Relaxed point defects in Ca2VO4 (Pbam)

Each is one defect in a periodic cell, named by the atoms that it adds and removes. Nearby atoms may have rearranged, and its site needn't be the most stable one. Unless it was free, the lattice is the bulk crystal's, which may come from another functional.

One V vacancy (Ca24O48V11, net moment 7 μB), relaxed in r2SCAN+U:
83
Lattice="5.6566 -9.2287 0 0 18.4574 0 -5.6566 0 9.5635" pbc="T T T"
Ca 0.487 2.835 0.039
O 4.07 4.17 0.046
Ca 2.292 7.619 0.019
Ca 3.332 11.064 0.018
O 1.62 5.079 0.066
V -0.229 9.154 1.442
V 2.079 -4.153 1.589
O 3.537 -3.254 1.553
O 1.015 -2.428 1.579
O -0.857 2.084 1.605
O 2.199 2.883 1.607
V 2.848 4.623 1.588
O 3.504 6.389 1.595
O 0.638 7.54 1.6
O -0.622 10.947 1.61
O 2.074 12.482 1.626
O -1.509 8.727 2.766
O 1.601 5.104 3.133
Ca 3.358 -7.345 3.205
Ca 3.315 1.636 3.177
Ca 0.482 2.895 3.173
Ca -0.511 6.213 3.214
Ca 2.304 7.574 3.177
O -1.582 13.416 3.156
Ca -0.52 15.549 3.204
O 1.476 -4.14 3.286
Ca 2.289 -1.609 3.265
Ca 0.423 12.188 3.259
O 1.237 9.74 3.46
O -1.346 -0.436 3.561
O 1.29 0.469 3.623
O -1.308 4.146 3.815
V -0.071 -0.002 4.624
V 2.768 4.649 4.68
O 0.61 7.582 4.74
O -2.171 15.589 4.75
O 0.639 -1.706 4.838
O 2.185 2.919 4.769
O -2.214 6.389 4.815
O -0.697 10.872 4.808
O 2.088 -6.237 4.879
O -0.665 1.699 4.875
V 0.296 9.357 4.941
V -2.663 4.587 4.98
O 1.57 5.137 6.219
O 1.398 9.703 6.18
O -1.592 13.441 6.209
Ca 0.462 3.067 6.325
Ca -0.465 -2.878 6.388
O -1.198 -0.443 6.417
Ca -2.318 1.694 6.409
Ca -0.474 6.342 6.37
Ca -3.31 7.567 6.427
O -1.105 8.77 6.369
Ca -2.396 10.807 6.351
Ca -3.264 16.738 6.354
Ca 0.417 -6.103 6.488
O 1.563 -4.079 6.547
O 1.283 0.437 6.494
O -1.605 4.209 6.506
V -2.627 13.779 7.745
V 0.062 0.043 7.872
O 0.675 7.529 7.931
O -0.673 10.859 7.877
O -3.512 12.19 7.893
O -2.207 -2.879 7.963
O 0.645 -1.705 8.027
O -0.678 1.746 7.961
O -3.496 2.933 7.977
O -2.158 6.364 8.007
V -2.89 4.672 8.056
V -0.113 9.182 8.199
O -1.223 -5.131 8.857
O -4.357 0.467 9.137
O -1.315 8.755 9.301
Ca -0.449 -3.1 9.502
Ca -3.295 -1.572 9.516
O -1.298 -0.421 9.531
Ca -2.331 1.739 9.542
O -4.403 9.738 9.54
Ca -5.179 12.117 9.524
O -4.181 14.27 9.477
Ca -0.508 6.276 9.553
